Relaxed point defects in S3Cd2Li2 (R-3m)

Each is one defect in a periodic cell, named by the atoms that it adds and removes. Nearby atoms may have rearranged, and its site needn't be the most stable one. Unless it was free, the lattice is the bulk crystal's, which may come from another functional.

Li in place of one Cd atom (Cd31Li33S48, charge -1), relaxed in r2SCAN:
112
Lattice="7.8456 -4.5297 -9.5129 0 9.0594 -9.5129 7.8456 4.5297 9.5129" pbc="T T T"
S 7.844 2.263 -15.908
S 5.881 5.661 -15.909
S 9.806 5.661 -15.909
Li 7.844 4.533 -15.115
Li 7.843 2.266 -13.422
Li 5.878 5.667 -13.424
Li 9.809 5.667 -13.424
S 7.843 4.539 -12.643
Cd 7.844 0.03 -11.052
Cd 3.944 6.786 -11.05
Cd 11.743 6.786 -11.05
Cd 5.901 3.413 -11.041
Cd 9.786 3.412 -11.041
Cd 7.843 6.779 -11.043
S 7.844 2.221 -9.551
S 7.844 -4.525 -9.507
S 5.844 5.683 -9.547
S 9.842 5.683 -9.546
Cd 7.844 -2.255 -7.956
Cd 5.898 1.169 -7.956
Cd 9.791 1.17 -7.956
Cd 3.96 4.523 -7.955
Cd 11.727 4.522 -7.955
Cd 1.968 7.922 -7.957
Cd 5.908 7.895 -7.955
Cd 9.78 7.895 -7.954
Cd 13.72 7.922 -7.956
Li 7.845 4.534 -7.903
S 3.914 -0.003 -6.397
S 7.844 0 -6.4
S 11.774 -0.003 -6.396
S 1.955 3.391 -6.397
S 5.868 3.387 -6.408
S 9.82 3.387 -6.409
S 13.732 3.391 -6.396
S 3.923 6.791 -6.402
S 7.843 6.81 -6.406
S 11.764 6.79 -6.401
S 5.885 10.195 -6.397
S 9.802 10.196 -6.397
Li 5.881 -1.124 -5.606
Li 9.807 -1.125 -5.606
Li 3.931 2.273 -5.604
Li 7.844 2.305 -5.645
Li 11.757 2.273 -5.604
Li 5.914 5.645 -5.642
Li 9.772 5.646 -5.643
Li 1.963 5.662 -5.606
Li 13.724 5.662 -5.606
Li 7.844 9.049 -5.603
Li 3.926 9.058 -5.607
Li 11.761 9.059 -5.607
Li 3.921 0.001 -3.912
Li 7.844 0.013 -3.926
Li 11.767 0.001 -3.912
Li 1.957 3.403 -3.912
Li 5.873 3.394 -3.942
Li 9.814 3.395 -3.942
Li 13.73 3.403 -3.912
Li 3.93 6.792 -3.927
Li 7.843 6.808 -3.94
Li 11.756 6.792 -3.926
Li 5.879 10.195 -3.911
Li 9.807 10.195 -3.911
S 5.888 -1.117 -3.129
S 9.799 -1.117 -3.129
S 3.916 2.27 -3.112
S 7.844 2.279 -3.133
S 11.77 2.27 -3.112
S 1.97 5.672 -3.129
S 5.889 5.665 -3.132
S 9.797 5.665 -3.132
S 13.716 5.672 -3.129
S 3.924 9.055 -3.13
S 7.843 9.071 -3.112
S 11.762 9.056 -3.13
Cd 5.885 1.136 -1.562
Cd 9.802 1.136 -1.562
Cd 3.921 4.539 -1.562
Cd 7.843 4.534 -1.574
Cd 11.766 4.539 -1.562
Cd 5.879 7.93 -1.562
Cd 9.807 7.93 -1.562
Cd 1.967 1.142 -1.543
Cd 13.72 1.142 -1.543
Cd 7.844 11.322 -1.543
S 3.925 0.012 0.011
S 7.844 0.016 -0.013
S 11.762 0.012 0.011
S 1.971 3.399 0.011
S 5.892 3.403 -0.004
S 9.796 3.403 -0.004
S 13.717 3.399 0.011
S 3.937 6.788 -0.012
S 7.843 6.785 -0.004
S 11.75 6.789 -0.012
S 5.888 10.187 0.01
S 9.798 10.187 0.01
Cd 3.926 2.268 1.555
Cd 7.844 2.263 1.558
Cd 11.762 2.268 1.555
Cd 5.882 5.661 1.557
Cd 9.805 5.662 1.558
Cd 7.844 9.054 1.554
S 7.844 4.527 3.129
Li 5.882 3.399 3.921
Li 9.806 3.399 3.921
Li 7.844 6.797 3.921
Li 7.844 4.533 5.617
S 5.878 3.402 6.411
S 9.809 3.402 6.411
S 7.843 6.807 6.411
